Relaxed crystal structures

AlSI (P21/c), relaxed in r2SCAN:
{"group": "P2_1/c", "cell": {"a": 8.48, "b": 6.573, "c": 7.233, "beta": 110.71}, "sites": [["Al", "4e", 0.0651, 0.1888, 0.1449], ["S", "4e", 0.0911, 0.8414, 0.1904], ["I", "4e", 0.3351, 0.3716, 0.1953]]}

Al4SiC4 (Pnma), no spin, relaxed in r2SCAN:
{"group": "Pnma", "cell": {"a": 21.652, "b": 3.263, "c": 5.69}, "sites": [["Al", "4c", 0.0445, 0.25, 0.0886], ["Al", "4c", 0.1565, 0.25, 0.7541], ["Al", "4c", 0.2568, 0.25, 0.0818], ["Al", "4c", 0.4523, 0.25, 0.0791], ["Si", "4c", 0.3413, 0.25, 0.7489], ["C", "4c", 0.0013, 0.25, 0.7485], ["C", "4c", 0.1337, 0.25, 0.0963], ["C", "4c", 0.2535, 0.25, 0.7482], ["C", "4c", 0.3628, 0.25, 0.0702]]}

Al2SiTe (C2/m), no spin, relaxed in r2SCAN:
{"group": "C2/m", "cell": {"a": 7.233, "b": 4.132, "c": 14.205, "beta": 90.28}, "sites": [["Al", "4i", 0.7188, 0, 0.0688], ["Si", "4i", 0.3914, 0, 0.109], ["Al", "4i", 0.3278, 0, 0.2766], ["Te", "4i", 0.662, 0, 0.3636]]}
